Relaxed point defects in SbGeS3 (R-3)

Each is one defect in a periodic cell, named by the atoms that it adds and removes. Nearby atoms may have rearranged, and its site needn't be the most stable one. Unless it was free, the lattice is the bulk crystal's, which may come from another functional.

One Sb vacancy (Ge14S42Sb13), relaxed in r2SCAN+rVV10:
69
Lattice="3.2167 9.2859 -7.1396 9.6502 1.8572 7.1396 19.3004 3.7144 -7.1396" pbc="T T T"
S 21.504 11.144 -12.493
S 14.011 9.207 -9.475
S 20.469 9.177 -9.409
S 17.083 11.171 -9.411
S 26.853 13.139 -9.409
S 17.239 7.543 -9.276
S 23.547 11.146 -9.091
Ge 9.707 9.279 -8.622
Ge 16.061 9.338 -8.622
Ge 22.569 9.265 -8.611
Sb 12.88 7.48 -8.004
Sb 19.303 7.518 -7.86
Sb 28.872 12.958 -7.86
Sb 25.423 11.25 -7.221
Sb 19.548 11.359 -7.221
Sb 16.097 5.559 -6.78
Ge 9.651 9.257 -6.179
Ge 16.109 9.301 -6.179
Ge 22.464 9.292 -6.205
Ge 19.3 3.714 -6.083
S 11.696 5.483 -5.69
S 24.634 9.416 -5.69
S 8.663 7.407 -5.606
S 18.204 9.37 -5.606
S 27.818 11.081 -5.606
S 15.048 7.435 -5.493
S 21.406 11.109 -5.525
S 24.711 12.984 -5.525
S 14.959 3.825 -5.355
S 18.2 5.52 -5.354
S 21.567 7.419 -5.355
S 5.331 9.336 -5.354
S 11.713 9.394 -5.3
S 14.959 11.019 -5.3
S 7.402 1.834 -2.335
S 10.755 3.816 -2.335
S 7.518 5.495 -2.271
S 17.013 7.4 -2.27
S 20.433 9.335 -2.271
S 4.326 3.669 -2.129
S 13.881 5.562 -2.129
S 10.582 7.443 -2.137
S 23.61 7.483 -2.129
S 14.005 9.379 -2.115
S 17.214 11.014 -2.137
S 17.179 3.75 -1.951
S 20.392 5.533 -1.951
Ge 9.616 5.526 -1.483
Ge 16.04 5.537 -1.472
Ge 22.509 5.626 -1.472
Sb 6.472 3.678 -0.864
Sb 12.816 3.699 -0.864
Sb 16.16 9.239 -0.721
Sb 19.364 7.106 -0.081
Sb 3.2 1.852 0.359
Sb 12.871 7.446 0.359
Sb 9.65 1.857 0.498
Ge 22.538 5.522 0.935
Ge 16.116 5.614 0.935
Ge 9.625 5.586 0.961
S 15.138 3.673 1.45
S 5.349 1.822 1.647
S 11.771 5.6 1.647
S 18.218 5.623 1.614
S 8.712 3.731 1.839
S 14.942 7.328 1.785
S 7.553 1.754 5.024
S 10.609 3.725 5.024
Ge 9.65 1.857 5.765
